Relaxed structures from a DFT study of an adlayer of CO on Ru(10-11)

They can include metastable forms and reference structures, such as a clean host or a free molecule. Learned potentials proposed many of the starting structures, and made any amorphous part.

A slab (CORu56), relaxed in rev-vdW-DF2 with the first 28 atoms held:
58
Lattice="9.7555 0 0 -4.8777 9.4871 0 0 0 22.5" pbc="T T F"
Ru 3.493 0 6
Ru 8.371 1.355 6
Ru 3.493 2.711 6
Ru -1.385 4.066 6
Ru 3.493 5.421 6
Ru -1.385 6.777 6
Ru 3.493 8.132 6
Ru 0.866 0 6.343
Ru 5.743 1.355 6.343
Ru 0.866 2.711 6.343
Ru 5.744 4.066 6.343
Ru 0.866 5.421 6.343
Ru 5.744 6.777 6.343
Ru 0.866 8.132 6.343
Ru 7.241 0 8.058
Ru 2.363 1.355 8.058
Ru 7.241 2.711 8.058
Ru 2.363 4.066 8.058
Ru -2.515 5.421 8.058
Ru 2.363 6.777 8.058
Ru -2.515 8.132 8.058
Ru 4.614 0 8.401
Ru -0.264 1.355 8.401
Ru 4.614 2.711 8.401
Ru -0.264 4.066 8.401
Ru 4.614 5.421 8.401
Ru -0.264 6.777 8.401
Ru 4.614 8.132 8.401
Ru 1.23 0.005 10.146
Ru 6.101 1.364 10.145
Ru 1.23 2.721 10.145
Ru 6.102 4.072 10.151
Ru 1.218 5.429 10.16
Ru 6.095 6.786 10.16
Ru 1.223 8.141 10.152
Ru 8.356 0.014 10.489
Ru 3.467 1.361 10.483
Ru 8.357 2.708 10.49
Ru 3.472 4.068 10.493
Ru -1.405 5.426 10.486
Ru 3.471 6.783 10.485
Ru -1.404 8.141 10.492
Ru 5.011 0.004 12.146
Ru 5.008 2.72 12.146
Ru 0.138 4.086 12.139
Ru 5.01 5.423 12.146
Ru 0.129 6.787 12.147
Ru 5.015 8.125 12.141
Ru 0.13 1.361 12.242
Ru 7.181 1.365 12.435
Ru 2.377 2.744 12.434
Ru 7.212 4.076 12.427
Ru 2.345 5.439 12.429
Ru -2.534 6.775 12.431
Ru 2.336 8.134 12.427
Ru -2.5 9.467 12.433
C -0.295 1.377 14.078
O -0.501 1.385 15.223

A slab (CORu56), relaxed in rev-vdW-DF2 with the first 28 atoms held:
58
Lattice="9.7555 0 0 -4.8777 9.4871 0 0 0 22.5" pbc="T T F"
Ru 3.493 0 6
Ru 8.371 1.355 6
Ru 3.493 2.711 6
Ru -1.385 4.066 6
Ru 3.493 5.421 6
Ru -1.385 6.777 6
Ru 3.493 8.132 6
Ru 0.866 0 6.343
Ru 5.743 1.355 6.343
Ru 0.866 2.711 6.343
Ru 5.744 4.066 6.343
Ru 0.866 5.421 6.343
Ru 5.744 6.777 6.343
Ru 0.866 8.132 6.343
Ru 7.241 0 8.058
Ru 2.363 1.355 8.058
Ru 7.241 2.711 8.058
Ru 2.363 4.066 8.058
Ru -2.515 5.421 8.058
Ru 2.363 6.777 8.058
Ru -2.515 8.132 8.058
Ru 4.614 0 8.401
Ru -0.264 1.355 8.401
Ru 4.614 2.711 8.401
Ru -0.264 4.066 8.401
Ru 4.614 5.421 8.401
Ru -0.264 6.777 8.401
Ru 4.614 8.132 8.401
Ru 1.225 0.002 10.142
Ru 6.102 1.365 10.144
Ru 1.227 5.427 10.143
Ru 6.102 6.79 10.143
Ru 1.22 2.717 10.155
Ru 6.098 4.076 10.155
Ru 1.229 8.139 10.161
Ru 8.353 0.009 10.482
Ru 3.476 1.352 10.499
Ru 8.35 2.726 10.485
Ru 3.475 4.062 10.487
Ru -1.401 5.433 10.498
Ru 3.476 6.779 10.48
Ru -1.399 8.137 10.46
Ru 0.125 1.359 12.145
Ru 5.005 2.723 12.143
Ru 0.128 4.069 12.143
Ru 5.005 5.435 12.143
Ru 5.005 8.139 12.14
Ru 0.146 6.798 12.188
Ru 0.148 9.478 12.188
Ru 7.216 1.363 12.425
Ru 2.336 2.719 12.427
Ru 7.214 4.069 12.428
Ru 2.34 5.429 12.425
Ru 2.383 8.137 12.435
Ru 2.341 0.02 12.455
Ru -2.536 6.77 12.456
C -1.133 8.141 13.457
O -1.069 8.136 14.668

A slab (CORu56), relaxed in rev-vdW-DF2 with the first 28 atoms held:
58
Lattice="9.7555 0 0 -4.8777 9.4871 0 0 0 22.5" pbc="T T F"
Ru 3.493 0 6
Ru 8.371 1.355 6
Ru 3.493 2.711 6
Ru -1.385 4.066 6
Ru 3.493 5.421 6
Ru -1.385 6.777 6
Ru 3.493 8.132 6
Ru 0.866 0 6.343
Ru 5.743 1.355 6.343
Ru 0.866 2.711 6.343
Ru 5.744 4.066 6.343
Ru 0.866 5.421 6.343
Ru 5.744 6.777 6.343
Ru 0.866 8.132 6.343
Ru 7.241 0 8.058
Ru 2.363 1.355 8.058
Ru 7.241 2.711 8.058
Ru 2.363 4.066 8.058
Ru -2.515 5.421 8.058
Ru 2.363 6.777 8.058
Ru -2.515 8.132 8.058
Ru 4.614 0 8.401
Ru -0.264 1.355 8.401
Ru 4.614 2.711 8.401
Ru -0.264 4.066 8.401
Ru 4.614 5.421 8.401
Ru -0.264 6.777 8.401
Ru 4.614 8.132 8.401
Ru 1.215 2.719 10.123
Ru 1.226 0.017 10.155
Ru 6.111 1.368 10.159
Ru 6.11 4.069 10.158
Ru 1.226 5.42 10.155
Ru 6.099 6.783 10.155
Ru 1.222 8.142 10.155
Ru 8.358 0.002 10.488
Ru 3.478 1.357 10.481
Ru -1.379 2.717 10.494
Ru 3.478 4.076 10.482
Ru -1.398 5.43 10.487
Ru 3.471 6.778 10.492
Ru -1.407 8.14 10.491
Ru 5.019 0.004 12.142
Ru 5.022 2.714 12.144
Ru 0.137 4.072 12.15
Ru 5.021 5.427 12.143
Ru 0.137 6.783 12.146
Ru 5.014 8.138 12.146
Ru 0.134 1.364 12.15
Ru 7.232 1.359 12.434
Ru 7.231 4.074 12.431
Ru 2.348 5.445 12.432
Ru -2.53 6.782 12.428
Ru 2.348 8.139 12.428
Ru -2.529 9.478 12.43
Ru 2.385 2.716 12.553
C 2.605 2.733 14.427
O 2.734 2.743 15.579

A slab (CORu56), relaxed in rev-vdW-DF2 with the first 28 atoms held:
58
Lattice="9.7555 0 0 -4.8777 9.4871 0 0 0 22.5" pbc="T T F"
Ru 3.493 0 6
Ru 8.371 1.355 6
Ru 3.493 2.711 6
Ru -1.385 4.066 6
Ru 3.493 5.421 6
Ru -1.385 6.777 6
Ru 3.493 8.132 6
Ru 0.866 0 6.343
Ru 5.743 1.355 6.343
Ru 0.866 2.711 6.343
Ru 5.744 4.066 6.343
Ru 0.866 5.421 6.343
Ru 5.744 6.777 6.343
Ru 0.866 8.132 6.343
Ru 7.241 0 8.058
Ru 2.363 1.355 8.058
Ru 7.241 2.711 8.058
Ru 2.363 4.066 8.058
Ru -2.515 5.421 8.058
Ru 2.363 6.777 8.058
Ru -2.515 8.132 8.058
Ru 4.614 0 8.401
Ru -0.264 1.355 8.401
Ru 4.614 2.711 8.401
Ru -0.264 4.066 8.401
Ru 4.614 5.421 8.401
Ru -0.264 6.777 8.401
Ru 4.614 8.132 8.401
Ru 6.103 1.357 10.143
Ru 1.225 2.72 10.143
Ru 6.105 6.782 10.143
Ru 1.225 8.146 10.144
Ru 1.229 0.007 10.162
Ru 6.098 4.072 10.156
Ru 1.221 5.432 10.155
Ru 8.357 0.005 10.46
Ru 3.475 1.365 10.482
Ru 8.354 2.707 10.5
Ru 3.472 4.081 10.485
Ru -1.403 5.418 10.487
Ru 3.477 6.788 10.498
Ru -1.402 8.135 10.48
Ru 5.006 0.007 12.14
Ru 5.003 2.714 12.145
Ru 0.127 4.078 12.143
Ru 5.006 5.424 12.143
Ru 0.127 6.791 12.143
Ru 0.148 1.346 12.188
Ru 5.023 8.154 12.188
Ru 2.384 0.005 12.435
Ru 2.338 2.718 12.424
Ru 7.214 4.074 12.427
Ru 2.337 5.424 12.429
Ru -2.538 6.784 12.424
Ru 7.219 1.375 12.456
Ru 2.342 8.126 12.457
C 8.628 0.01 13.459
O 8.696 0.003 14.67

A slab (C4O4Ru56), relaxed in rev-vdW-DF2 with the first 28 atoms held:
64
Lattice="9.7555 0 0 -4.8777 9.4871 0 0 0 22.5" pbc="T T F"
Ru 3.493 0 6
Ru 8.371 1.355 6
Ru 3.493 2.711 6
Ru -1.385 4.066 6
Ru 3.493 5.421 6
Ru -1.385 6.777 6
Ru 3.493 8.132 6
Ru 0.866 0 6.343
Ru 5.743 1.355 6.343
Ru 0.866 2.711 6.343
Ru 5.744 4.066 6.343
Ru 0.866 5.421 6.343
Ru 5.744 6.777 6.343
Ru 0.866 8.132 6.343
Ru 7.241 0 8.058
Ru 2.363 1.355 8.058
Ru 7.241 2.711 8.058
Ru 2.363 4.066 8.058
Ru -2.515 5.421 8.058
Ru 2.363 6.777 8.058
Ru -2.515 8.132 8.058
Ru 4.614 0 8.401
Ru -0.264 1.355 8.401
Ru 4.614 2.711 8.401
Ru -0.264 4.066 8.401
Ru 4.614 5.421 8.401
Ru -0.264 6.777 8.401
Ru 4.614 8.132 8.401
Ru 6.077 4.069 10.118
Ru 1.231 8.145 10.148
Ru -3.66 9.486 10.117
Ru 6.102 1.363 10.151
Ru 1.231 2.723 10.154
Ru 1.227 5.417 10.152
Ru 6.097 6.786 10.155
Ru 8.367 0.008 10.507
Ru 3.468 1.361 10.474
Ru 8.357 2.704 10.484
Ru 3.484 4.07 10.504
Ru -1.408 5.436 10.492
Ru 3.47 6.781 10.478
Ru -1.401 8.116 10.491
Ru 5.029 0.007 12.133
Ru 5.012 2.717 12.141
Ru 0.141 4.066 12.139
Ru 5.016 5.424 12.145
Ru 5.024 8.128 12.146
Ru 0.131 1.352 12.218
Ru 0.143 6.779 12.232
Ru 7.194 1.356 12.435
Ru 2.378 2.745 12.436
Ru 2.389 5.407 12.425
Ru -2.561 6.782 12.439
Ru 2.379 8.146 12.429
Ru 2.413 0.005 12.536
Ru 7.236 4.067 12.532
C -0.339 1.293 14.047
C -0.215 6.739 14.085
C 2.785 0.115 14.387
C 7.331 4.063 14.425
O -0.548 1.255 15.19
O -0.387 6.715 15.233
O 2.998 0.191 15.523
O 7.372 4.061 15.58

A slab (C4O4Ru56), relaxed in rev-vdW-DF2 with the first 28 atoms held:
64
Lattice="9.7555 0 0 -4.8777 9.4871 0 0 0 22.5" pbc="T T F"
Ru 3.493 0 6
Ru 8.371 1.355 6
Ru 3.493 2.711 6
Ru -1.385 4.066 6
Ru 3.493 5.421 6
Ru -1.385 6.777 6
Ru 3.493 8.132 6
Ru 0.866 0 6.343
Ru 5.743 1.355 6.343
Ru 0.866 2.711 6.343
Ru 5.744 4.066 6.343
Ru 0.866 5.421 6.343
Ru 5.744 6.777 6.343
Ru 0.866 8.132 6.343
Ru 7.241 0 8.058
Ru 2.363 1.355 8.058
Ru 7.241 2.711 8.058
Ru 2.363 4.066 8.058
Ru -2.515 5.421 8.058
Ru 2.363 6.777 8.058
Ru -2.515 8.132 8.058
Ru 4.614 0 8.401
Ru -0.264 1.355 8.401
Ru 4.614 2.711 8.401
Ru -0.264 4.066 8.401
Ru 4.614 5.421 8.401
Ru -0.264 6.777 8.401
Ru 4.614 8.132 8.401
Ru 1.238 2.72 10.149
Ru 6.079 4.068 10.117
Ru 1.209 8.14 10.123
Ru -3.653 9.485 10.13
Ru 6.112 1.356 10.151
Ru 1.222 5.429 10.163
Ru 6.106 6.789 10.163
Ru 8.373 0.015 10.501
Ru 3.475 1.363 10.471
Ru 8.357 2.7 10.49
Ru 3.485 4.069 10.507
Ru -1.406 5.426 10.489
Ru 3.481 6.777 10.482
Ru -1.385 8.123 10.492
Ru 5.031 0.006 12.139
Ru 5.023 2.715 12.142
Ru 0.149 4.077 12.14
Ru 5.025 5.424 12.145
Ru 0.146 6.779 12.137
Ru 5.024 8.121 12.149
Ru 0.148 1.357 12.22
Ru 7.2 1.363 12.439
Ru 2.388 2.745 12.435
Ru 2.365 5.413 12.425
Ru -2.521 6.778 12.432
Ru 7.253 4.079 12.53
Ru 2.38 8.115 12.542
Ru -2.445 9.474 12.544
C -0.241 1.351 14.068
C 7.45 4.144 14.413
C 2.562 8.072 14.426
C -2.094 9.434 14.401
O -0.415 1.342 15.215
O -1.889 9.403 15.54
O 7.565 4.189 15.563
O 2.663 8.045 15.578

A slab (C4O4Ru56), relaxed in rev-vdW-DF2 with the first 28 atoms held:
64
Lattice="9.7555 0 0 -4.8777 9.4871 0 0 0 22.5" pbc="T T F"
Ru 3.493 0 6
Ru 8.371 1.355 6
Ru 3.493 2.711 6
Ru -1.385 4.066 6
Ru 3.493 5.421 6
Ru -1.385 6.777 6
Ru 3.493 8.132 6
Ru 0.866 0 6.343
Ru 5.743 1.355 6.343
Ru 0.866 2.711 6.343
Ru 5.744 4.066 6.343
Ru 0.866 5.421 6.343
Ru 5.744 6.777 6.343
Ru 0.866 8.132 6.343
Ru 7.241 0 8.058
Ru 2.363 1.355 8.058
Ru 7.241 2.711 8.058
Ru 2.363 4.066 8.058
Ru -2.515 5.421 8.058
Ru 2.363 6.777 8.058
Ru -2.515 8.132 8.058
Ru 4.614 0 8.401
Ru -0.264 1.355 8.401
Ru 4.614 2.711 8.401
Ru -0.264 4.066 8.401
Ru 4.614 5.421 8.401
Ru -0.264 6.777 8.401
Ru 4.614 8.132 8.401
Ru 1.222 0.004 10.143
Ru 6.108 1.364 10.134
Ru 1.231 2.735 10.144
Ru 6.096 4.08 10.128
Ru 1.209 5.421 10.129
Ru 6.095 6.769 10.168
Ru 1.21 8.132 10.159
Ru 8.343 0.017 10.502
Ru 3.467 1.374 10.487
Ru 8.351 2.703 10.476
Ru 3.491 4.057 10.498
Ru -1.385 5.437 10.49
Ru 3.471 6.79 10.481
Ru -1.412 8.143 10.495
Ru 0.145 4.077 12.139
Ru 5.02 5.436 12.149
Ru 0.137 6.784 12.145
Ru 5.023 8.127 12.134
Ru 0.141 9.48 12.134
Ru 0.142 1.355 12.239
Ru 5.014 2.716 12.221
Ru 7.22 1.329 12.429
Ru 2.346 2.73 12.442
Ru -2.524 6.803 12.429
Ru 2.347 8.147 12.423
Ru -2.503 9.466 12.423
Ru 7.29 4.1 12.544
Ru 2.378 5.45 12.544
C -0.177 1.295 14.097
C 4.56 2.685 14.054
C 7.591 4.159 14.411
C 2.541 5.526 14.428
O -0.333 1.261 15.246
O 4.355 2.675 15.197
O -1.993 4.199 15.555
O 2.63 5.57 15.581

A slab (C7O7Ru56), relaxed in rev-vdW-DF2 with the first 28 atoms held:
70
Lattice="9.7555 0 0 -4.8777 9.4871 0 0 0 22.5" pbc="T T F"
Ru 3.493 0 6
Ru 8.371 1.355 6
Ru 3.493 2.711 6
Ru -1.385 4.066 6
Ru 3.493 5.421 6
Ru -1.385 6.777 6
Ru 3.493 8.132 6
Ru 0.866 0 6.343
Ru 5.743 1.355 6.343
Ru 0.866 2.711 6.343
Ru 5.744 4.066 6.343
Ru 0.866 5.421 6.343
Ru 5.744 6.777 6.343
Ru 0.866 8.132 6.343
Ru 7.241 0 8.058
Ru 2.363 1.355 8.058
Ru 7.241 2.711 8.058
Ru 2.363 4.066 8.058
Ru -2.515 5.421 8.058
Ru 2.363 6.777 8.058
Ru -2.515 8.132 8.058
Ru 4.614 0 8.401
Ru -0.264 1.355 8.401
Ru 4.614 2.711 8.401
Ru -0.264 4.066 8.401
Ru 4.614 5.421 8.401
Ru -0.264 6.777 8.401
Ru 4.614 8.132 8.401
Ru 6.098 1.361 10.145
Ru 1.206 2.714 10.113
Ru 1.232 5.429 10.136
Ru 6.095 6.781 10.107
Ru 1.231 8.128 10.134
Ru 1.216 0.01 10.16
Ru 6.111 4.072 10.164
Ru 8.352 0.005 10.446
Ru -1.389 5.423 10.442
Ru 3.476 1.336 10.48
Ru 8.358 2.71 10.53
Ru 3.474 4.092 10.47
Ru 3.488 6.779 10.516
Ru -1.412 8.152 10.485
Ru 0.139 6.775 12.124
Ru 0.141 1.337 12.182
Ru 5.004 2.703 12.165
Ru 0.132 4.068 12.21
Ru 4.99 5.457 12.199
Ru 5.037 8.161 12.177
Ru 0.131 9.456 12.223
Ru 2.355 0.009 12.432
Ru 2.334 5.445 12.445
Ru 2.368 8.112 12.445
Ru 7.241 1.335 12.482
Ru 2.394 2.687 12.505
Ru 7.236 4.08 12.482
Ru -2.482 6.788 12.515
C 3.785 9.45 13.469
C 6.307 2.881 13.837
C 4.344 5.638 13.98
C -0.201 4.005 14.073
C -0.164 9.341 14.089
C 2.71 2.653 14.378
C -2.323 6.734 14.407
O 3.859 9.443 14.676
O 6.18 2.771 15.011
O 4.088 5.732 15.11
O -0.336 3.964 15.222
O -0.298 9.286 15.237
O 2.887 2.626 15.518
O -2.252 6.703 15.559

A slab (C7O7Ru56), relaxed in rev-vdW-DF2 with the first 28 atoms held:
70
Lattice="9.7555 0 0 -4.8777 9.4871 0 0 0 22.5" pbc="T T F"
Ru 3.493 0 6
Ru 8.371 1.355 6
Ru 3.493 2.711 6
Ru -1.385 4.066 6
Ru 3.493 5.421 6
Ru -1.385 6.777 6
Ru 3.493 8.132 6
Ru 0.866 0 6.343
Ru 5.743 1.355 6.343
Ru 0.866 2.711 6.343
Ru 5.744 4.066 6.343
Ru 0.866 5.421 6.343
Ru 5.744 6.777 6.343
Ru 0.866 8.132 6.343
Ru 7.241 0 8.058
Ru 2.363 1.355 8.058
Ru 7.241 2.711 8.058
Ru 2.363 4.066 8.058
Ru -2.515 5.421 8.058
Ru 2.363 6.777 8.058
Ru -2.515 8.132 8.058
Ru 4.614 0 8.401
Ru -0.264 1.355 8.401
Ru 4.614 2.711 8.401
Ru -0.264 4.066 8.401
Ru 4.614 5.421 8.401
Ru -0.264 6.777 8.401
Ru 4.614 8.132 8.401
Ru 1.229 0.019 10.15
Ru 6.087 1.367 10.126
Ru 1.212 2.709 10.126
Ru 6.109 4.055 10.148
Ru 1.224 5.433 10.141
Ru 6.088 6.782 10.125
Ru 1.228 8.13 10.138
Ru 3.487 1.339 10.498
Ru -1.389 2.731 10.499
Ru 3.47 4.085 10.473
Ru -1.412 5.407 10.48
Ru 3.485 6.78 10.524
Ru -1.414 8.152 10.482
Ru 3.47 9.48 10.473
Ru 0.14 1.36 12.141
Ru 5.021 2.713 12.139
Ru 0.15 6.779 12.128
Ru 5.015 0.001 12.212
Ru 0.139 4.066 12.211
Ru 5.018 5.416 12.212
Ru 5.022 8.143 12.211
Ru 2.352 0.024 12.437
Ru 7.229 4.054 12.437
Ru 2.343 5.447 12.434
Ru 2.346 8.116 12.428
Ru 7.276 1.369 12.527
Ru 2.405 2.703 12.527
Ru -2.455 6.777 12.527
C -0.205 4.096 14.069
C 4.603 5.241 14.05
C 4.664 8.364 14.056
C -0.221 9.452 14.067
C 7.469 1.475 14.41
C 2.606 2.61 14.409
C -2.201 6.772 14.406
O -0.35 4.107 15.219
O 4.433 5.171 15.196
O 4.518 8.462 15.202
O -0.372 9.438 15.216
O 7.561 1.548 15.56
O 2.704 2.543 15.559
O -2.077 6.769 15.555

A slab (C7O7Ru56), relaxed in rev-vdW-DF2 with the first 28 atoms held:
70
Lattice="9.7555 0 0 -4.8777 9.4871 0 0 0 22.5" pbc="T T F"
Ru 3.493 0 6
Ru 8.371 1.355 6
Ru 3.493 2.711 6
Ru -1.385 4.066 6
Ru 3.493 5.421 6
Ru -1.385 6.777 6
Ru 3.493 8.132 6
Ru 0.866 0 6.343
Ru 5.743 1.355 6.343
Ru 0.866 2.711 6.343
Ru 5.744 4.066 6.343
Ru 0.866 5.421 6.343
Ru 5.744 6.777 6.343
Ru 0.866 8.132 6.343
Ru 7.241 0 8.058
Ru 2.363 1.355 8.058
Ru 7.241 2.711 8.058
Ru 2.363 4.066 8.058
Ru -2.515 5.421 8.058
Ru 2.363 6.777 8.058
Ru -2.515 8.132 8.058
Ru 4.614 0 8.401
Ru -0.264 1.355 8.401
Ru 4.614 2.711 8.401
Ru -0.264 4.066 8.401
Ru 4.614 5.421 8.401
Ru -0.264 6.777 8.401
Ru 4.614 8.132 8.401
Ru 6.101 1.363 10.131
Ru 1.212 2.707 10.12
Ru 6.113 4.054 10.141
Ru 1.233 5.442 10.143
Ru 6.09 6.79 10.121
Ru 1.223 8.134 10.128
Ru 1.226 0.004 10.165
Ru 8.344 0.005 10.48
Ru 3.494 1.344 10.497
Ru -1.39 2.733 10.503
Ru 3.472 4.083 10.479
Ru -1.407 5.414 10.479
Ru 3.49 6.76 10.502
Ru -1.385 8.15 10.498
Ru 0.152 1.35 12.142
Ru 5.027 2.716 12.137
Ru 0.148 6.778 12.136
Ru 5.032 8.142 12.141
Ru 5.028 0.002 12.202
Ru 0.149 4.067 12.212
Ru 5.025 5.423 12.217
Ru 2.332 0.008 12.441
Ru 7.235 4.063 12.43
Ru 2.356 5.435 12.432
Ru 7.3 1.384 12.537
Ru 2.406 2.7 12.52
Ru -2.473 6.795 12.521
Ru 2.425 8.108 12.534
C 4.69 0.028 14.062
C -0.164 4.18 14.073
C 4.762 5.305 14.084
C 7.559 1.57 14.407
C 2.654 2.67 14.4
C -2.199 6.876 14.397
C 2.669 7.892 14.402
O 4.564 0.045 15.213
O -0.293 4.245 15.222
O 4.659 5.239 15.236
O 7.696 1.679 15.55
O 2.784 2.651 15.548
O -2.052 6.927 15.542
O 2.802 7.762 15.543

A slab (C7O7Ru56), relaxed in rev-vdW-DF2 with the first 28 atoms held:
70
Lattice="9.7555 0 0 -4.8777 9.4871 0 0 0 22.5" pbc="T T F"
Ru 3.493 0 6
Ru 8.371 1.355 6
Ru 3.493 2.711 6
Ru -1.385 4.066 6
Ru 3.493 5.421 6
Ru -1.385 6.777 6
Ru 3.493 8.132 6
Ru 0.866 0 6.343
Ru 5.743 1.355 6.343
Ru 0.866 2.711 6.343
Ru 5.744 4.066 6.343
Ru 0.866 5.421 6.343
Ru 5.744 6.777 6.343
Ru 0.866 8.132 6.343
Ru 7.241 0 8.058
Ru 2.363 1.355 8.058
Ru 7.241 2.711 8.058
Ru 2.363 4.066 8.058
Ru -2.515 5.421 8.058
Ru 2.363 6.777 8.058
Ru -2.515 8.132 8.058
Ru 4.614 0 8.401
Ru -0.264 1.355 8.401
Ru 4.614 2.711 8.401
Ru -0.264 4.066 8.401
Ru 4.614 5.421 8.401
Ru -0.264 6.777 8.401
Ru 4.614 8.132 8.401
Ru 6.099 1.363 10.131
Ru 1.211 2.707 10.12
Ru 6.112 4.054 10.14
Ru 1.232 5.441 10.143
Ru 6.09 6.79 10.121
Ru 1.222 8.133 10.129
Ru 1.225 0.004 10.165
Ru 8.343 0.006 10.481
Ru 3.493 1.344 10.497
Ru -1.391 2.733 10.503
Ru 3.471 4.083 10.48
Ru -1.408 5.413 10.479
Ru 3.489 6.759 10.501
Ru -1.386 8.15 10.498
Ru 0.15 1.35 12.143
Ru 5.025 2.717 12.137
Ru 0.146 6.778 12.137
Ru 5.03 8.142 12.141
Ru 5.024 0 12.201
Ru 0.148 4.067 12.214
Ru 5.021 5.423 12.214
Ru 2.329 0.007 12.442
Ru 7.233 4.064 12.429
Ru 2.353 5.436 12.433
Ru 7.296 1.384 12.536
Ru 2.405 2.699 12.521
Ru -2.476 6.793 12.52
Ru 2.423 8.11 12.533
C -0.15 4.173 14.076
C 4.702 5.325 14.073
C -0.232 9.482 14.053
C 7.5 1.612 14.409
C 2.657 2.657 14.4
C -2.235 6.839 14.402
C 2.664 7.943 14.406
O -0.272 4.234 15.227
O 4.572 5.27 15.224
O -0.376 9.479 15.203
O 2.79 2.629 15.548
O 7.602 1.744 15.552
O -2.11 6.865 15.551
O 2.793 7.846 15.551

A slab (C9O9Ru56), relaxed in rev-vdW-DF2 with the first 28 atoms held:
74
Lattice="9.7555 0 0 -4.8777 9.4871 0 0 0 22.5" pbc="T T F"
Ru 3.493 0 6
Ru 8.371 1.355 6
Ru 3.493 2.711 6
Ru -1.385 4.066 6
Ru 3.493 5.421 6
Ru -1.385 6.777 6
Ru 3.493 8.132 6
Ru 0.866 0 6.343
Ru 5.743 1.355 6.343
Ru 0.866 2.711 6.343
Ru 5.744 4.066 6.343
Ru 0.866 5.421 6.343
Ru 5.744 6.777 6.343
Ru 0.866 8.132 6.343
Ru 7.241 0 8.058
Ru 2.363 1.355 8.058
Ru 7.241 2.711 8.058
Ru 2.363 4.066 8.058
Ru -2.515 5.421 8.058
Ru 2.363 6.777 8.058
Ru -2.515 8.132 8.058
Ru 4.614 0 8.401
Ru -0.264 1.355 8.401
Ru 4.614 2.711 8.401
Ru -0.264 4.066 8.401
Ru 4.614 5.421 8.401
Ru -0.264 6.777 8.401
Ru 4.614 8.132 8.401
Ru 1.214 2.709 10.103
Ru 6.11 4.07 10.146
Ru 1.23 5.421 10.147
Ru 6.092 6.784 10.103
Ru 1.233 0.001 10.172
Ru 6.104 1.36 10.151
Ru 1.227 8.132 10.15
Ru 8.365 0.003 10.454
Ru 3.486 1.355 10.475
Ru -1.399 2.722 10.502
Ru 3.493 4.085 10.453
Ru -1.386 5.408 10.454
Ru 3.479 6.77 10.505
Ru -1.392 8.135 10.476
Ru 0.144 1.345 12.172
Ru 4.999 2.727 12.156
Ru 0.125 4.04 12.206
Ru 4.999 5.449 12.207
Ru 0.121 6.764 12.155
Ru 5.028 8.145 12.176
Ru 0.091 9.486 12.164
Ru 2.368 0.003 12.486
Ru 7.243 1.366 12.522
Ru 2.411 2.731 12.496
Ru 7.222 4.083 12.462
Ru 2.341 5.41 12.467
Ru -2.469 6.757 12.496
Ru 2.368 8.126 12.526
C 0.677 0.01 13.752
C 6.468 2.688 13.882
C 1.601 6.801 13.887
C -0.522 9.476 13.979
C -0.213 3.844 14.063
C 4.649 5.639 14.062
C 2.484 9.478 14.08
C 2.747 2.819 14.366
C -2.144 6.66 14.367
O 0.607 0.006 14.935
O 6.208 2.844 15.028
O 1.33 6.649 15.031
O -0.692 9.473 15.126
O 7.442 0.007 15.246
O -0.353 3.744 15.206
O 4.508 5.734 15.206
O 2.934 2.864 15.503
O -1.962 6.601 15.504

A slab (C9O9Ru56), relaxed in rev-vdW-DF2 with the first 28 atoms held:
74
Lattice="9.7555 0 0 -4.8777 9.4871 0 0 0 22.5" pbc="T T F"
Ru 3.493 0 6
Ru 8.371 1.355 6
Ru 3.493 2.711 6
Ru -1.385 4.066 6
Ru 3.493 5.421 6
Ru -1.385 6.777 6
Ru 3.493 8.132 6
Ru 0.866 0 6.343
Ru 5.743 1.355 6.343
Ru 0.866 2.711 6.343
Ru 5.744 4.066 6.343
Ru 0.866 5.421 6.343
Ru 5.744 6.777 6.343
Ru 0.866 8.132 6.343
Ru 7.241 0 8.058
Ru 2.363 1.355 8.058
Ru 7.241 2.711 8.058
Ru 2.363 4.066 8.058
Ru -2.515 5.421 8.058
Ru 2.363 6.777 8.058
Ru -2.515 8.132 8.058
Ru 4.614 0 8.401
Ru -0.264 1.355 8.401
Ru 4.614 2.711 8.401
Ru -0.264 4.066 8.401
Ru 4.614 5.421 8.401
Ru -0.264 6.777 8.401
Ru 4.614 8.132 8.401
Ru 1.206 2.715 10.122
Ru 1.245 5.439 10.149
Ru 6.104 6.786 10.111
Ru 1.225 8.131 10.111
Ru -3.631 9.477 10.146
Ru 6.106 1.357 10.155
Ru 6.107 4.071 10.155
Ru 8.372 0.013 10.453
Ru 3.478 1.346 10.467
Ru 8.354 2.714 10.527
Ru 3.476 4.08 10.465
Ru -1.385 5.415 10.451
Ru 3.488 6.785 10.478
Ru -1.389 8.13 10.476
Ru 0.127 1.37 12.236
Ru 4.993 2.713 12.154
Ru 0.13 4.056 12.236
Ru 4.983 5.447 12.187
Ru 0.127 6.76 12.16
Ru 5.008 8.154 12.161
Ru 0.109 9.463 12.188
Ru 7.212 1.342 12.461
Ru 2.433 2.713 12.517
Ru 7.215 4.086 12.46
Ru 2.368 5.429 12.469
Ru -2.487 6.754 12.498
Ru 2.394 8.158 12.501
Ru -2.507 9.486 12.467
C -0.11 2.714 13.803
C 6.39 2.715 13.818
C 0.669 5.491 13.76
C -4.2 9.429 13.76
C 4.547 5.572 14.032
C -0.326 9.34 14.034
C 2.875 2.72 14.367
C -2.324 6.67 14.394
C 2.561 8.265 14.394
O 0.646 5.565 14.942
O -4.227 9.356 14.943
O -0.296 2.715 14.96
O 6.254 2.718 14.998
O 4.378 5.627 15.176
O -0.495 9.287 15.177
O 3.102 2.723 15.497
O -2.255 6.627 15.543
O 2.634 8.318 15.542
